Crystal record: MnCdAlC2 (P-4m2)

This crystal was built from ScCdInC2 (P-4m2; itself a randomly generated crystal) by replacing In by Al, then replacing Sc by Mn.

How was it computed?
PBE: plane-wave DFT (VASP), gave the structure
MACE-MPA-0: machine-learned potential, relaxed for itself

Computing times, on virtual CPUs of a shared server
Method | k-points | One run
PBE (VASP) | 10×10×7 | 2.2 min on 1 CPU
MACE-MPA-0 | n/a | under 1 s on 1 CPU
One run is the wall time to compute the 5-atom cell from scratch, at fixed geometry with those k-points, plus any analysis of its bands, orbitals and charges, which differs between methods.

A machine-learned potential finds that this structure, once disturbed, distorts and gains at least 494 meV per atom. The density of states is a broadened average over interpolated bands, and can be 20% or more from the value at the Fermi level itself. The formation energy's elemental references include diamond-cubic C and antiferromagnetic fcc Mn. Bulk MnCdAlC2 was computed with parallel spins. At its relaxed geometry under PBE, the lower of two antiparallel starts ends about 105 meV per magnetic atom higher, and no other order was tried.

Where are the atoms?
data_MnCdAlC2
_symmetry_space_group_name_H-M 'P-4m2'
_symmetry_Int_Tables_number 115
_cell_length_a 3.723
_cell_length_b 3.723
_cell_length_c 5.235
_cell_angle_alpha 90
_cell_angle_beta 90
_cell_angle_gamma 90
loop_
_atom_site_label
_atom_site_fract_x
_atom_site_fract_y
_atom_site_fract_z
C1 0 0.5 0.2441
Mn1 0 0 0
Cd1 0 0 0.5
Al1 0.5 0.5 0.5

What does the calculation predict?
Method | Formation energy (eV/atom) | Spin moment per atom (μB) | Volume per atom (Å³) | Density of states at E_F (states/eV per atom)
PBE | 1.068 | 0.80 | 14.51 | 0.20
MACE-MPA-0 | 1.017 | n/a | 13.95 | n/a

It has no band gap in PBE, and the states at the Fermi level are mainly Mn d and C p.

What is known of its stability?
At 0 K, MACE-MPA-0 finds it unstable, with imaginary vibration at the zone centre (down to 91i cm⁻¹). In PBE it is unstable against its elements.